Relaxed structures from a DFT study of an adlayer of TiCp on Si-terminated C54-TiSi2(111)

They can include metastable forms and reference structures, such as a clean host or a free molecule. Learned potentials proposed many of the starting structures, and made any amorphous part.

A slab (C40H40Si64Ti40), relaxed in rev-vdW-DF2 with the first 40 atoms held:
184
Lattice="13.9682 0 0 -5.9337 13.0041 0 0 0 25" pbc="T T F"
Si 10.981 0.555 6
Si 1.509 2.181 6
Si 6.006 3.806 6
Si 10.502 5.432 6
Si 1.03 7.057 6
Si 5.526 8.683 6
Si -3.946 10.308 6
Si 0.551 11.934 6
Si 8.08 1.548 6.934
Si -1.392 3.174 6.934
Si 3.104 4.799 6.934
Si 7.601 6.425 6.934
Si -1.871 8.05 6.934
Si 2.625 9.676 6.934
Si 7.122 11.301 6.934
Si -2.35 12.927 6.934
Ti 13.449 0.798 7.256
Ti 3.977 2.423 7.256
Ti 8.473 4.049 7.256
Ti -0.999 5.674 7.256
Ti 3.498 7.3 7.256
Ti 7.994 8.925 7.256
Ti -1.478 10.551 7.256
Ti 3.019 12.176 7.256
Ti 6.051 0.165 8.19
Ti 10.548 1.791 8.19
Ti 1.076 3.416 8.19
Ti 5.572 5.042 8.19
Ti 10.068 6.667 8.19
Ti 0.597 8.293 8.19
Ti 5.093 9.918 8.19
Ti -4.379 11.544 8.19
Si 1.948 1.04 8.512
Si 6.445 2.666 8.512
Si 10.941 4.291 8.512
Si 1.469 5.917 8.512
Si 5.965 7.542 8.512
Si -3.506 9.168 8.512
Si 0.99 10.793 8.512
Si 5.486 12.419 8.512
Si 8.507 0.432 9.442
Si 12.994 2.063 9.444
Si 3.534 3.691 9.44
Si -1.463 6.942 9.447
Si 8.041 5.311 9.453
Si 3.061 8.548 9.46
Si 7.549 10.163 9.453
Si -1.925 11.804 9.456
Si 4.301 1.278 9.717
Si 8.825 2.908 9.704
Si -0.649 4.535 9.714
Si -1.125 9.406 9.742
Si 3.37 11.018 9.733
Si 7.858 12.649 9.705
Si 3.878 6.154 9.776
Si 8.367 7.774 9.753
Si 10.877 0.65 10.491
Si 5.886 3.909 10.546
Si 0.888 7.146 10.547
Si 1.459 2.295 10.576
Si 5.432 8.752 10.629
Si -4.072 10.408 10.555
Si 0.441 12.025 10.576
Si 10.403 5.527 10.665
Ti 6.736 1.527 10.964
Ti 1.86 4.797 11.027
Ti -3.128 8.061 11.041
Ti 1.35 9.668 11.02
Ti 5.843 11.277 10.989
Ti -3.66 12.91 11.013
Ti 11.308 3.133 11.188
Ti 6.395 6.388 11.155
Ti 13.432 0.827 11.878
Ti 3.883 2.498 11.931
Ti 8.364 4.122 11.885
Ti -1.111 5.762 11.891
Ti 7.946 8.964 11.941
Ti -1.473 10.628 11.936
Ti 3.004 12.256 11.9
Ti 3.455 7.397 11.951
Si -0.22 3.378 12.141
Si 9.148 1.786 12.176
Si 4.744 0.172 12.376
Si 8.829 6.588 12.455
Si 3.742 9.938 12.508
Si 8.268 11.508 12.455
Si 4.039 5.024 12.602
Si -0.78 8.262 12.553
Si 11.121 0.481 12.83
Si 1.144 6.831 12.914
Si -3.758 10.141 12.939
Si 1.595 1.942 13.032
Si 6.053 3.715 12.961
Si 0.724 11.798 13.018
Si 5.637 8.574 13.119
Si 10.623 4.988 13.166
Ti 7.195 1.427 13.714
Ti -3.073 7.653 13.825
Ti 1.324 9.394 13.776
Ti 5.923 11.248 13.8
Ti -3.342 12.751 13.822
Ti 1.349 4.402 13.867
Ti 5.934 6.207 13.997
H -1.454 3.705 14.375
H 9.934 2.349 14.702
C -0.575 3.936 15.006
H -0.465 6.182 14.986
H 3.354 12.766 15.037
H -0.615 12.972 15.03
C 9.004 1.954 15.107
H 8.235 7.857 15.165
H 8.057 12.807 15.2
C 8.675 0.6 15.344
H 3.855 9.416 15.277
H 0.252 1.918 15.356
H 7.868 3.812 15.392
H 2.423 7.147 15.435
C -1.626 12.932 15.404
H 3.726 2.078 15.518
C 7.911 2.744 15.521
C 0.381 2.986 15.473
C -0.14 5.251 15.46
C 9.267 7.836 15.491
C 2.812 9.331 15.546
H -4.134 9.995 15.496
H 8.071 10.113 15.517
H -1.97 10.754 15.482
C 7.225 12.19 15.512
H 3.52 5.304 15.639
C 2.051 8.143 15.614
C -3.848 8.965 15.618
H 11.517 0.673 15.718
C 3.468 1.034 15.675
H 5.663 3.762 15.741
H 9.655 5.648 15.663
C 7.239 10.779 15.674
C -2.34 11.747 15.68
C 4.528 5.653 15.832
C 10.036 6.689 15.774
C 1.95 10.417 15.801
H 2.241 11.448 15.819
C 5.91 12.645 15.76
C 7.388 0.56 15.943
C 5.675 4.83 15.884
C 0.711 8.502 15.908
C 6.911 1.882 16.05
C -2.589 7.112 16.035
H -0.108 7.809 16.038
C -2.556 8.521 15.968
C 0.649 9.914 16.024
C 5.935 10.371 16.042
C 2.236 0.521 16.149
Ti 11.598 4.919 16.062
C 4.932 6.983 16.086
C 5.117 11.52 16.097
C 1.386 3.679 16.194
C 1.095 5.058 16.17
C 6.793 5.662 16.174
H 4.282 7.833 16.198
H -1.694 9.126 16.2
C -3.626 12.116 16.152
C 6.326 6.986 16.303
H 5.63 9.366 16.291
H -0.214 10.52 16.278
H 0.924 12.696 16.313
H 7.814 5.353 16.355
H 4.086 11.533 16.422
H 1.402 1.084 16.546
H 5.965 2.149 16.51
H -4.407 11.474 16.541
H -1.745 6.593 16.6
H 6.92 7.841 16.601
H 2.243 3.233 16.693
H 1.656 5.83 16.685
H 10.846 2.002 16.969
C 11.06 2.978 17.388
H 9.029 3.881 17.474
H -0.699 2.939 17.719
C 10.096 3.978 17.653
C 12.325 3.468 17.796
C 10.763 5.089 18.236
C -1.814 4.781 18.312
H 10.296 6.02 18.55
H -1.032 5.41 18.729

A slab (C45H45Si64Ti41, net moment 2.2 μB), relaxed in rev-vdW-DF2 with the first 40 atoms held:
195
Lattice="13.9682 0 0 -5.9337 13.0041 0 0 0 25" pbc="T T F"
Si 10.981 0.555 6
Si 1.509 2.181 6
Si 6.006 3.806 6
Si 10.502 5.432 6
Si 1.03 7.057 6
Si 5.526 8.683 6
Si -3.946 10.308 6
Si 0.551 11.934 6
Si 8.08 1.548 6.934
Si -1.392 3.174 6.934
Si 3.104 4.799 6.934
Si 7.601 6.425 6.934
Si -1.871 8.05 6.934
Si 2.625 9.676 6.934
Si 7.122 11.301 6.934
Si -2.35 12.927 6.934
Ti 13.449 0.798 7.256
Ti 3.977 2.423 7.256
Ti 8.473 4.049 7.256
Ti -0.999 5.674 7.256
Ti 3.498 7.3 7.256
Ti 7.994 8.925 7.256
Ti -1.478 10.551 7.256
Ti 3.019 12.176 7.256
Ti 6.051 0.165 8.19
Ti 10.548 1.791 8.19
Ti 1.076 3.416 8.19
Ti 5.572 5.042 8.19
Ti 10.068 6.667 8.19
Ti 0.597 8.293 8.19
Ti 5.093 9.918 8.19
Ti -4.379 11.544 8.19
Si 1.948 1.04 8.512
Si 6.445 2.666 8.512
Si 10.941 4.291 8.512
Si 1.469 5.917 8.512
Si 5.965 7.542 8.512
Si -3.506 9.168 8.512
Si 0.99 10.793 8.512
Si 5.486 12.419 8.512
Si 13.008 2.065 9.442
Si 3.525 3.687 9.439
Si -1.443 6.944 9.427
Si 3.018 8.546 9.429
Si 8.546 0.395 9.451
Si 8.002 5.301 9.459
Si 7.541 10.201 9.453
Si -1.924 11.811 9.489
Si 4.35 1.281 9.742
Si 8.827 2.874 9.695
Si -0.66 4.543 9.685
Si 3.843 6.147 9.698
Si 8.353 7.787 9.741
Si -1.121 9.42 9.741
Si 3.381 11.012 9.721
Si 7.899 12.647 9.78
Si 10.393 5.548 10.523
Si 5.424 8.813 10.538
Si -4.057 10.395 10.506
Si 1.418 2.262 10.615
Si 0.481 12.028 10.64
Si 10.943 0.667 10.714
Si 0.909 7.159 10.651
Si 5.963 3.838 10.803
Ti 6.887 1.506 11.029
Ti 11.267 3.186 10.992
Ti 1.775 4.785 10.996
Ti 5.829 11.288 11.043
Ti 6.265 6.428 11.054
Ti -3.113 8.004 11.063
Ti 1.374 9.625 11.104
Ti -3.55 12.925 11.206
Ti 13.368 0.934 11.887
Ti 3.832 2.448 11.888
Ti 8.475 4.043 11.884
Ti -1.066 5.746 11.896
Ti 3.289 7.301 11.878
Ti 7.865 9.09 11.907
Ti 3.07 12.2 11.912
Ti -1.493 10.621 11.978
Si 4.246 4.977 12.128
Si -0.181 3.404 12.204
Si 8.587 6.668 12.223
Si -0.697 8.224 12.246
Si 3.776 9.799 12.219
Si 9.43 1.682 12.383
Si 4.987 0.177 12.45
Si -3.927 10.192 12.803
Si 10.578 5.352 12.91
Si 5.626 8.192 12.872
Si 7.634 11.542 12.914
Si 0.906 11.384 13.036
Si 1.56 1.839 13.112
Si 6.589 4.995 13.196
Si 1.091 6.744 13.269
Si 5.419 12.966 13.293
Ti 11.735 2.862 13.716
Ti 7.394 0.798 13.794
Ti 2.315 4.502 13.855
Ti 10.043 7.818 13.905
H 6.266 2.565 14.044
Ti 5.37 10.475 14.117
H 4.635 3.107 14.189
H -0.399 4.718 14.432
H 4.694 5.864 14.576
Ti 13.671 0.353 14.729
H 7.18 7.03 14.65
H 2.638 9.215 14.714
H 8.726 3.272 14.754
H 0.357 9.162 14.827
Ti -0.619 12.082 14.83
H -2.271 9.666 14.889
H -4.406 10.989 14.949
C 4.11 3.664 14.964
C 6.662 2.38 15.093
C 8.131 2.447 15.132
C 4.046 5.13 15.077
C 8.108 7.35 15.117
H 7.897 9.556 15.114
H 2.715 0.328 15.204
C -0.98 4.139 15.204
C 3.494 9.603 15.263
H 0.298 2.356 15.417
C 8.466 8.683 15.421
H 3.068 11.783 15.417
C -0.726 2.744 15.472
C 11.618 4.375 15.526
H 11.144 5.341 15.458
H 9.102 5.411 15.542
C -0.132 9.89 15.472
C -1.533 10.117 15.544
C 9.122 6.495 15.614
H 4.732 7.761 15.614
C -4.77 11.791 15.583
C 1.807 0.042 15.738
C 6.286 1.071 15.709
C 3.01 3.129 15.683
C 4.597 8.834 15.726
C 3.702 10.946 15.682
H 2.82 2.075 15.791
Ti 6.086 4.392 15.801
C 8.598 1.319 15.859
C 2.888 5.433 15.884
Ti 0.568 5.793 15.896
H 9.636 1.051 16.039
C 12.068 2.193 16.065
C 11.073 3.199 16.081
C 9.688 8.656 16.138
H 5.285 0.911 16.165
C 10.098 7.307 16.248
C 7.509 0.535 16.25
C 2.29 4.176 16.282
H 2.783 6.41 16.356
C 5.471 9.698 16.433
C 4.917 11.004 16.41
H 11.946 1.193 16.483
H 10.078 3.099 16.498
C 0.477 10.669 16.485
C 8.108 11.737 16.49
H -3.766 9.507 16.567
H 7.457 10.895 16.65
C -1.781 11.047 16.596
H 1.542 10.686 16.692
C 1.126 0.743 16.773
H -2.983 6.968 16.76
H -1.276 8.107 16.801
H 6.382 9.374 16.928
H -2.744 11.42 16.927
H 5.345 11.893 16.863
H 1.666 12.659 16.871
H 1.517 4.018 17.041
H 1.358 1.728 17.165
C -0.531 11.39 17.167
C -5.881 12.947 17.214
C -0.641 7.36 17.263
H 1.35 8.395 17.292
H 7.2 6.715 17.471
C 0.752 7.517 17.518
H 8.581 4.404 17.632
C 6.777 5.728 17.634
C 7.502 4.509 17.721
H -2.02 5.646 17.729
C 5.403 5.422 17.812
C -1.03 6.09 17.753
H 4.591 6.145 17.808
H 13.307 0.217 17.99
C 6.58 3.459 17.965
C 5.28 4.017 18.013
H -0.38 12.093 17.985
H 6.83 2.406 18.062
H 4.352 3.47 18.158
C 1.204 6.343 18.171
C 0.106 5.453 18.298
H 2.217 6.149 18.515
H 0.12 4.467 18.761

A slab (C45H45Si64Ti41, net moment 1.4 μB), relaxed in rev-vdW-DF2 with the first 40 atoms held:
195
Lattice="13.9682 0 0 -5.9337 13.0041 0 0 0 25" pbc="T T F"
Si 10.981 0.555 6
Si 1.509 2.181 6
Si 6.006 3.806 6
Si 10.502 5.432 6
Si 1.03 7.057 6
Si 5.526 8.683 6
Si -3.946 10.308 6
Si 0.551 11.934 6
Si 8.08 1.548 6.934
Si -1.392 3.174 6.934
Si 3.104 4.799 6.934
Si 7.601 6.425 6.934
Si -1.871 8.05 6.934
Si 2.625 9.676 6.934
Si 7.122 11.301 6.934
Si -2.35 12.927 6.934
Ti 13.449 0.798 7.256
Ti 3.977 2.423 7.256
Ti 8.473 4.049 7.256
Ti -0.999 5.674 7.256
Ti 3.498 7.3 7.256
Ti 7.994 8.925 7.256
Ti -1.478 10.551 7.256
Ti 3.019 12.176 7.256
Ti 6.051 0.165 8.19
Ti 10.548 1.791 8.19
Ti 1.076 3.416 8.19
Ti 5.572 5.042 8.19
Ti 10.068 6.667 8.19
Ti 0.597 8.293 8.19
Ti 5.093 9.918 8.19
Ti -4.379 11.544 8.19
Si 1.948 1.04 8.512
Si 6.445 2.666 8.512
Si 10.941 4.291 8.512
Si 1.469 5.917 8.512
Si 5.965 7.542 8.512
Si -3.506 9.168 8.512
Si 0.99 10.793 8.512
Si 5.486 12.419 8.512
Si 8.512 0.406 9.437
Si 13.004 2.091 9.424
Si 3.518 3.685 9.437
Si 3.045 8.559 9.424
Si 7.56 10.204 9.449
Si 8.005 5.305 9.455
Si -1.449 6.969 9.455
Si -1.916 11.826 9.475
Si 4.358 1.273 9.744
Si 8.805 2.886 9.679
Si -0.663 4.565 9.713
Si 3.83 6.142 9.709
Si 3.352 11.035 9.709
Si 7.858 12.677 9.682
Si 8.362 7.778 9.751
Si -1.093 9.443 9.753
Si 10.396 5.544 10.503
Si 5.467 8.816 10.531
Si -4.008 10.408 10.523
Si 10.883 0.651 10.63
Si 1.419 2.227 10.601
Si 0.957 7.131 10.64
Si 5.925 3.853 10.77
Si 0.582 12.02 10.854
Ti 6.853 1.525 10.988
Ti 11.258 3.154 10.987
Ti 1.778 4.73 11.026
Ti 6.234 6.398 10.99
Ti 1.387 9.602 11.083
Ti 5.866 11.297 11.101
Ti -3.125 8.011 11.185
Ti -3.543 12.903 11.226
Ti 13.371 0.927 11.833
Ti 3.838 2.456 11.886
Ti 8.455 4.102 11.86
Ti -0.975 5.766 11.948
Ti 3.294 7.326 11.887
Ti 7.863 9.048 11.907
Ti 3.06 12.231 11.941
Ti -1.443 10.618 11.992
Si 3.847 9.864 12.088
Si 4.218 4.988 12.187
Si -0.614 8.228 12.179
Si 8.223 11.617 12.216
Si 9.274 1.764 12.338
Si -0.258 3.411 12.282
Si 8.415 6.649 12.323
Si 4.93 0.17 12.357
Si 5.581 8.193 12.832
Si 10.541 5.578 12.878
Si -3.871 10.158 12.858
Si 11.203 0.454 13.128
Si 1.562 1.936 13.083
Si 6.477 4.837 13.179
Si 1.116 11.033 13.362
Si 1.166 7.001 13.599
Ti 7.21 0.682 13.685
Ti 11.572 3.259 13.744
Ti 2.232 4.587 13.931
H 6.04 2.456 14.073
Ti 9.626 7.934 14.074
H 4.438 3.037 14.24
Ti 2.818 9.061 14.224
H -0.472 5.025 14.501
H -1.711 9.087 14.528
H 5.543 10.314 14.507
Ti 13.366 0.988 14.558
H 8.32 11.104 14.629
H 8.516 3.181 14.678
H 4.571 5.773 14.674
H 6.869 6.863 14.748
Ti -0.837 12.007 14.672
C 6.503 2.217 15.075
C 7.963 2.332 15.066
C 3.957 3.58 15.054
C 3.981 5.043 15.243
C 4.749 10.017 15.186
H -3.788 12.974 15.197
C -1.13 4.509 15.264
C 7.725 7.278 15.277
C -1.576 9.865 15.277
H 3.531 11.87 15.26
C 8.199 11.931 15.322
H 11.09 5.855 15.395
H 7.256 9.453 15.387
H -3.545 10.878 15.378
C -0.999 3.098 15.547
C 11.474 4.851 15.48
C 6.188 0.872 15.638
H 8.93 5.458 15.642
C 7.931 8.639 15.61
C 3.687 10.852 15.601
C 8.498 1.195 15.732
H 2.529 2.028 15.742
H 0.003 2.656 15.696
C 2.791 3.077 15.699
H 5.249 7.892 15.731
C -4.774 12.896 15.651
C 8.816 6.528 15.774
C 4.574 8.739 15.792
C -2.538 10.788 15.751
H 9.557 0.985 15.872
Ti 5.972 4.188 15.919
H 0.523 9.509 15.851
C 10.789 3.715 15.971
C 2.8 5.37 16.018
Ti 0.527 6 16.011
C -0.372 10.099 15.989
C 7.452 0.344 16.102
H 5.217 0.695 16.143
C 11.706 2.642 16.053
C 7.056 12.174 16.133
H 6.142 11.592 16.159
H 9.751 3.66 16.278
C 2.116 4.139 16.335
C 9.147 8.731 16.329
C 9.7 7.429 16.424
H 11.479 1.67 16.473
H 2.729 6.317 16.55
C 2.85 10.099 16.451
C 3.393 8.794 16.571
H 1.659 12.403 16.61
C 0.648 0.683 16.708
H 9.557 9.628 16.78
C -1.948 11.578 16.766
C -0.607 11.139 16.923
C 13.309 0.24 16.998
H 10.611 7.173 16.951
H -1.549 8.087 17.02
H 1.964 10.456 16.964
H 1.324 4.003 17.076
H 1.162 1.494 17.22
H 3.03 8.019 17.235
H -2.443 12.366 17.331
C -0.866 7.364 17.451
H 0.099 11.546 17.643
H 1.006 8.565 17.651
H 12.665 0.653 17.771
C 7.388 4.338 17.839
H 8.471 4.391 17.76
H -2.118 5.536 17.787
H 6.793 6.496 17.778
C 0.501 7.615 17.757
C 6.506 5.45 17.862
C -1.162 6.044 17.868
H 7.005 2.14 17.965
C 6.616 3.154 17.97
C 5.187 4.948 18.007
C 5.251 3.527 18.063
H 4.285 5.548 18.07
H 4.403 2.851 18.155
C 1.042 6.441 18.341
C 0.01 5.469 18.4
H 2.054 6.316 18.723
H 0.093 4.463 18.809

A slab (C45H45Si64Ti41, net moment 1.3 μB), relaxed in rev-vdW-DF2 with the first 40 atoms held:
195
Lattice="13.9682 0 0 -5.9337 13.0041 0 0 0 25" pbc="T T F"
Si 10.981 0.555 6
Si 1.509 2.181 6
Si 6.006 3.806 6
Si 10.502 5.432 6
Si 1.03 7.057 6
Si 5.526 8.683 6
Si -3.946 10.308 6
Si 0.551 11.934 6
Si 8.08 1.548 6.934
Si -1.392 3.174 6.934
Si 3.104 4.799 6.934
Si 7.601 6.425 6.934
Si -1.871 8.05 6.934
Si 2.625 9.676 6.934
Si 7.122 11.301 6.934
Si -2.35 12.927 6.934
Ti 13.449 0.798 7.256
Ti 3.977 2.423 7.256
Ti 8.473 4.049 7.256
Ti -0.999 5.674 7.256
Ti 3.498 7.3 7.256
Ti 7.994 8.925 7.256
Ti -1.478 10.551 7.256
Ti 3.019 12.176 7.256
Ti 6.051 0.165 8.19
Ti 10.548 1.791 8.19
Ti 1.076 3.416 8.19
Ti 5.572 5.042 8.19
Ti 10.068 6.667 8.19
Ti 0.597 8.293 8.19
Ti 5.093 9.918 8.19
Ti -4.379 11.544 8.19
Si 1.948 1.04 8.512
Si 6.445 2.666 8.512
Si 10.941 4.291 8.512
Si 1.469 5.917 8.512
Si 5.965 7.542 8.512
Si -3.506 9.168 8.512
Si 0.99 10.793 8.512
Si 5.486 12.419 8.512
Si 8.509 0.406 9.442
Si 13.003 2.087 9.424
Si 3.513 3.687 9.435
Si 8.005 5.303 9.449
Si 3.045 8.56 9.421
Si -1.447 6.967 9.454
Si 7.561 10.203 9.451
Si -1.915 11.824 9.475
Si 4.359 1.269 9.746
Si 8.808 2.884 9.68
Si -0.66 4.564 9.713
Si 3.832 6.144 9.704
Si 8.36 7.777 9.743
Si -1.095 9.441 9.749
Si 3.354 11.037 9.709
Si 7.861 12.674 9.69
Si 10.4 5.547 10.506
Si 5.467 8.81 10.525
Si -4.002 10.408 10.533
Si 10.884 0.651 10.643
Si 1.421 2.228 10.602
Si 0.961 7.131 10.641
Si 5.91 3.85 10.719
Si 0.576 12.024 10.862
Ti 6.859 1.532 11.013
Ti 11.254 3.159 10.975
Ti 1.781 4.732 11.032
Ti 6.239 6.388 10.992
Ti 1.385 9.603 11.072
Ti 5.868 11.291 11.11
Ti -3.122 8.007 11.179
Ti -3.541 12.903 11.226
Ti 13.365 0.921 11.846
Ti 3.84 2.454 11.886
Ti 8.456 4.089 11.857
Ti 3.296 7.32 11.885
Ti 7.862 9.038 11.907
Ti 3.052 12.22 11.947
Ti -0.973 5.763 11.952
Ti -1.45 10.61 11.986
Si 3.84 9.857 12.085
Si 4.213 4.981 12.185
Si -0.603 8.223 12.176
Si 8.229 11.609 12.238
Si -0.257 3.404 12.253
Si 8.453 6.641 12.271
Si 4.92 0.16 12.371
Si 9.296 1.749 12.372
Si 5.573 8.201 12.823
Si 10.553 5.538 12.886
Si -3.872 10.12 12.871
Si 11.194 0.37 13.15
Si 1.552 1.921 13.077
Si 6.416 4.675 13.141
Si 1.104 11.004 13.361
Si 1.163 6.955 13.603
Ti 7.193 0.644 13.707
Ti 11.568 3.178 13.718
Ti 2.214 4.539 13.95
H 5.985 2.373 14.116
Ti 9.632 7.86 14.071
H 4.413 2.996 14.221
Ti 2.806 9.031 14.213
H -0.474 4.934 14.491
H -1.718 8.998 14.527
H 5.535 10.274 14.529
Ti 13.333 0.859 14.571
H 8.445 3.136 14.711
H 4.51 5.72 14.659
H 6.88 6.729 14.662
H 8.289 10.985 14.657
Ti -0.87 11.934 14.672
C 6.45 2.136 15.116
C 7.906 2.288 15.12
C 3.943 3.522 15.054
C -1.126 4.404 15.25
C 7.719 7.147 15.218
C 4.737 9.967 15.199
H -3.812 12.864 15.17
C 3.973 4.982 15.268
H 7.219 9.315 15.348
C -1.583 9.774 15.279
H 3.53 11.824 15.296
C 8.182 11.816 15.346
H 11.086 5.739 15.411
H -3.566 10.757 15.418
C -0.988 2.99 15.51
C 11.476 4.735 15.478
H 0.019 2.547 15.627
H 8.936 5.336 15.604
C 7.899 8.506 15.575
C 3.676 10.8 15.621
C -4.785 12.785 15.648
C 6.159 0.779 15.66
H 2.517 1.956 15.715
C 2.772 3.007 15.682
C 8.808 6.405 15.734
H 5.225 7.83 15.712
C 8.46 1.157 15.785
C 4.553 8.68 15.783
H 0.526 9.436 15.825
C -2.55 10.681 15.771
H 9.521 0.966 15.932
Ti 5.95 4.112 15.948
C 11.721 2.517 16.011
C 10.799 3.588 15.954
C 2.785 5.294 16.046
Ti 0.509 5.915 16.003
C -0.373 10.019 15.975
C 7.433 0.279 16.135
H 5.189 0.587 16.162
H 6.142 11.481 16.227
C 7.053 12.066 16.176
H 9.763 3.529 16.269
C 2.098 4.059 16.34
C 9.097 8.606 16.325
H 11.502 1.537 16.419
C 9.664 7.309 16.417
C 2.832 10.037 16.456
H 2.716 6.224 16.605
C 3.368 8.728 16.557
H 1.658 12.334 16.629
C 0.655 0.583 16.705
H 9.486 9.503 16.793
C -1.957 11.474 16.78
C -0.608 11.051 16.917
C 13.321 0.144 17.022
H 10.567 7.059 16.961
H -1.583 7.994 17.004
H 1.946 10.39 16.971
H 1.309 3.91 17.081
H 1.176 1.402 17.197
H 2.993 7.945 17.203
C -0.898 7.275 17.44
H -2.454 12.253 17.356
H 0.969 8.484 17.645
H 0.101 11.463 17.631
H 12.688 0.569 17.798
H 8.423 3.991 17.817
H -2.143 5.442 17.773
H 7.058 6.316 17.776
C 0.467 7.532 17.752
C 7.343 4.098 17.884
C 6.627 5.323 17.871
C -1.19 5.954 17.856
H 6.652 1.979 18.05
C 6.409 3.038 18.025
C 5.247 5.017 17.997
H 4.441 5.743 18.031
C 5.11 3.601 18.085
H 4.174 3.054 18.174
C 1.01 6.362 18.34
C -0.018 5.384 18.393
H 2.021 6.239 18.726
H 0.067 4.379 18.804
